Relaxed surfaces of AlP (F-43m)

Miller indices refer to the conventional cell with roughly a = 5.5 Å. A slab's termination, or an adsorbate's site, needn't be the most stable one. Unless it was free, the lattice is the bulk crystal's, which may come from another functional.

A (110) slab (8 Al and 8 P atoms), relaxed in r2SCAN+rVV10:
16
Lattice="3.8677 0 0 0 5.4698 0 0 0 27.457" pbc="T T F"
P 1.934 1.431 6.784
Al 0 0.321 7.393
Al 1.934 2.656 8.803
P 0 4.025 8.911
P 1.934 1.322 10.8
Al 0 5.411 10.855
Al 1.934 2.672 12.743
P 0 4.04 12.777
P 1.934 1.305 14.68
Al 0 5.407 14.714
Al 1.934 2.676 16.602
P 0 4.057 16.657
P 1.934 1.29 18.546
Al 0 5.39 18.654
Al 1.934 3.056 20.064
P 0 4.166 20.673

A (110) slab (11 Al and 11 P atoms), relaxed in r2SCAN+rVV10 with the first 6 atoms held:
22
Lattice="3.8677 0 0 0 5.4698 0 0 0 33.2585" pbc="T T F"
Al 0 0 14.695
P 1.934 1.367 14.695
Al 1.934 2.735 16.629
P 0 4.102 16.629
Al 0 0 18.563
P 1.934 1.367 18.563
P 1.934 1.49 6.787
Al 0 0.378 7.391
Al 1.934 2.711 8.808
P 0 4.081 8.907
P 1.934 1.377 10.804
Al 0 5.467 10.85
Al 1.934 2.726 12.752
P 0 4.095 12.77
Al 1.934 2.726 20.506
P 0 4.095 20.488
Al 0 5.467 22.408
P 1.934 1.377 22.454
P 0 4.081 24.351
Al 1.934 2.711 24.45
Al 0 0.378 25.867
P 1.934 1.49 26.471
